Relaxed crystal structures

PdGaS3 (R-3m), relaxed in r2SCAN+rVV10:
{"group": "R-3m", "cell": {"a": 3.629, "c": 49.963}, "sites": [["Pd", "6c", 0, 0, 0.0448], ["Ga", "6c", 0, 0, 0.2187], ["S", "6c", 0, 0, 0.1351], ["S", "6c", 0, 0, 0.2632], ["S", "6c", 0, 0, 0.3529]]}

PdGaS3 (Pnnm), relaxed in r2SCAN+rVV10:
{"group": "Pnnm", "cell": {"a": 20.761, "b": 6.024, "c": 3.507}, "sites": [["Pd", "4g", 0.0826, 0.8022, 0.5], ["Ga", "4g", 0.2177, 0.692, 0], ["S", "4g", 0.0493, 0.0326, 0], ["S", "4g", 0.117, 0.5688, 0], ["S", "4g", 0.218, 0.0809, 0]]}

PdGaS3 (P42/m), relaxed in r2SCAN+rVV10:
{"group": "P4_2/m", "cell": {"a": 7.109, "c": 18.133}, "sites": [["Ga", "2e", 0, 0, 0.25], ["Ga", "2f", 0.5, 0.5, 0.25], ["Ga", "4i", 0, 0.5, 0.2477], ["Pd", "8k", 0.1896, 0.2488, 0.4072], ["S", "8k", 0.2476, -0.009, 0.3291], ["S", "8k", 0.2475, 0.5025, 0.3268], ["S", "4j", 0.1446, 0.0266, 0.5], ["S", "4j", 0.1446, 0.4726, 0.5]]}

PdGaS3 (Pnnm), relaxed in r2SCAN+rVV10:
{"group": "Pnnm", "cell": {"a": 20.856, "b": 5.608, "c": 3.509}, "sites": [["Pd", "4g", 0.0575, 0.7037, 0.5], ["Ga", "4g", 0.2058, 0.842, 0], ["S", "4g", -0.0102, 0.8182, 0], ["S", "4g", 0.1254, 0.5802, 0], ["S", "4g", 0.2008, 0.1056, 0.5]]}

PdGaS3 (Pbam), relaxed in r2SCAN+rVV10:
{"group": "Pbam", "cell": {"a": 18.323, "b": 6.443, "c": 3.532}, "sites": [["Pd", "4h", 0.1099, 0.873, 0.5], ["Ga", "4g", 0.1894, 0.4355, 0], ["S", "4g", 0.0257, 0.8575, 0], ["S", "4g", 0.1923, 0.7998, 0], ["S", "4h", 0.1286, 0.3207, 0.5]]}

PdGa2S4 (Pnnm), no spin, relaxed in r2SCAN+rVV10:
{"group": "Pnnm", "cell": {"a": 16.033, "b": 5.119, "c": 3.559}, "sites": [["Pd", "2b", 0, 0, 0.5], ["Ga", "4g", 0.1846, 0.0249, 0], ["S", "4g", 0.0685, 0.7853, 0], ["S", "4g", 0.1878, 0.3102, 0.5]]}

PdS2 (P-3m1), no spin, relaxed in r2SCAN+rVV10:
{"group": "P-3m1", "cell": {"a": 3.557, "c": 4.804}, "sites": [["Pd", "1a", 0, 0, 0], ["S", "2d", "1/3", "2/3", 0.2564]]}

PdGaS3 (Pnnm), relaxed in r2SCAN+rVV10:
{"group": "Pnnm", "cell": {"a": 24.2, "b": 4.963, "c": 3.528}, "sites": [["Pd", "4g", 0.082, 0.8892, 0.5], ["Ga", "4g", 0.205, 0.8899, 0], ["S", "4g", 0.0369, 0.1099, 0], ["S", "4g", 0.1265, 0.6563, 0], ["S", "4g", 0.209, 0.1849, 0.5]]}

PdS2 (P2/m), no spin, relaxed in r2SCAN+rVV10:
{"group": "P2/m", "cell": {"a": 4.345, "b": 3.444, "c": 4.152, "beta": 103.46}, "sites": [["Pd", "1b", 0, 0.5, 0], ["S", "2m", 0.2859, 0, 0.8226]]}

PdGaS3 (P2/m), relaxed in r2SCAN+rVV10:
{"group": "P2/m", "cell": {"a": 5.204, "b": 3.524, "c": 90.567, "beta": 89.49}, "sites": [["Pd", "1b", 0, 0.5, 0], ["Pd", "1f", 0, 0.5, 0.5], ["Pd", "2n", 0.5243, 0.5, 0.0366], ["Pd", "2n", 0.0487, 0.5, 0.0731], ["Pd", "2n", 0.5707, 0.5, 0.1097], ["Pd", "2n", 0.1163, 0.5, 0.1456], ["Pd", "2m", 0.5411, 0, 0.2355], ["Pd", "2n", 0.0277, 0.5, 0.3236], ["Pd", "2m", 0.5138, 0, 0.4118], ["Ga", "2m", 0.0233, 0, 0.1801], ["Ga", "2n", 0.5213, 0.5, 0.2028], ["Ga", "2n", 0.5589, 0.5, 0.2681], ["Ga", "2m", 0.0553, 0, 0.291], ["Ga", "2m", 1.0001, 0, 0.3563], ["Ga", "2n", 0.4966, 0.5, 0.3792], ["Ga", "2n", 0.5312, 0.5, 0.4445], ["Ga", "2m", 0.0277, 0, 0.4674], ["S", "2m", 0.064, 0, 0.0167], ["S", "2m", 0.4603, 0, 0.0198], ["S", "2m", 0.5883, 0, 0.0533], ["S", "2m", 0.9846, 0, 0.0564], ["S", "2m", 0.1129, 0, 0.0898], ["S", "2m", 0.5093, 0, 0.093], ["S", "2m", 0.6311, 0, 0.1265], ["S", "2m", 0.0264, 0, 0.1296], ["S", "2m", 0.2761, 0, 0.1602], ["S", "2n", 0.7415, 0.5, 0.1804], ["S", "2m", 0.2379, 0, 0.2026], ["S", "2n", 0.7574, 0.5, 0.2233], ["S", "2n", 0.3246, 0.5, 0.2476], ["S", "2m", 0.8425, 0, 0.2686], ["S", "2n", 0.339, 0.5, 0.2905], ["S", "2m", 0.8147, 0, 0.3115], ["S", "2m", 0.2407, 0, 0.3358], ["S", "2n", 0.7163, 0.5, 0.3567], ["S", "2m", 0.2129, 0, 0.3787], ["S", "2n", 0.7307, 0.5, 0.3997], ["S", "2n", 0.297, 0.5, 0.4239], ["S", "2m", 0.8149, 0, 0.4449], ["S", "2n", 0.3114, 0.5, 0.4669], ["S", "2m", 0.7871, 0, 0.4879]]}

PdGaS3 (Imm2), relaxed in r2SCAN+rVV10:
{"group": "Imm2", "cell": {"a": 20.399, "b": 3.501, "c": 6.085}, "sites": [["Pd", "4c", 0.4199, 0, 0.302], ["Ga", "4c", 0.2166, 0, 0.6903], ["S", "4c", 0.0518, 0, 0.0399], ["S", "4c", 0.1136, 0, 0.5696], ["S", "4c", 0.2185, 0, 0.0767]]}

PdS2 (C2/m), no spin, relaxed in r2SCAN+rVV10:
{"group": "C2/m", "cell": {"a": 7.387, "b": 3.471, "c": 4.344, "beta": 96.65}, "sites": [["Pd", "2b", 0, 0.5, 0], ["S", "4i", 0.9013, 0, 0.3053]]}

PdGaS3 (P2/c), relaxed in r2SCAN+rVV10:
{"group": "P2/c", "cell": {"a": 44.186, "b": 3.522, "c": 10.577, "beta": 88.61}, "sites": [["Pd", "2e", 0, 0.7157, 0.25], ["Pd", "2f", 0.5, 0.5, 0.25], ["Pd", "4g", 0.0688, 0.689, 0.5317], ["Pd", "4g", 0.1365, 0.6231, 0.8176], ["Pd", "4g", 0.3202, 0, 0.5179], ["Ga", "4g", 0.2075, 0.0297, 0.766], ["Ga", "4g", 0.2535, 0.5117, 0.5119], ["Ga", "4g", 0.387, 0.4999, 0.5235], ["Ga", "4g", 0.4332, 0, 0.7688], ["S", "4g", 0.0337, 0.2157, 0.293], ["S", "4g", 0.035, 0.1958, 0.4907], ["S", "4g", 0.1028, 0.1827, 0.5739], ["S", "4g", 0.1037, 0.1363, 0.7708], ["S", "4g", 0.167, 0.1144, 0.8922], ["S", "4g", 0.208, 0.5246, 0.6269], ["S", "4g", 0.2529, 0.0089, 0.3722], ["S", "4g", 0.2953, 0.4996, 0.6262], ["S", "4g", 0.3451, 0.4999, 0.4097], ["S", "4g", 0.3876, -0.0001, 0.6634], ["S", "4g", 0.4326, 0.5, 0.9089], ["S", "4g", 0.4751, 0, 0.6466]]}

PdGaS3 (C2/m), relaxed in r2SCAN+rVV10:
{"group": "C2/m", "cell": {"a": 12.565, "b": 3.508, "c": 12.811, "beta": 128.75}, "sites": [["Pd", "4i", 0.4064, 0, 0.0853], ["Ga", "4i", 0.1483, 0, 0.3755], ["S", "4i", 0.8967, 0, 0.9583], ["S", "4i", 0.9231, 0, 0.219], ["S", "4i", 0.781, 0, 0.402]]}

PdGaS3 (Pnma), relaxed in r2SCAN+rVV10:
{"group": "Pnma", "cell": {"a": 11.777, "b": 3.514, "c": 19.662}, "sites": [["Pd", "4c", 0.2425, 0.25, 0.0438], ["Pd", "4c", 0.247, 0.25, 0.891], ["Ga", "4c", 0.0818, 0.25, 0.2661], ["Ga", "4c", 0.1792, 0.25, 0.6793], ["S", "4c", 0.1228, 0.25, 0.3763], ["S", "4c", 0.131, 0.25, 0.5701], ["S", "4c", 0.3761, 0.25, 0.6951], ["S", "4c", 0.3836, 0.25, 0.5196], ["S", "4c", 0.381, 0.25, 0.4113], ["S", "4c", 0.3831, 0.25, 0.2449]]}
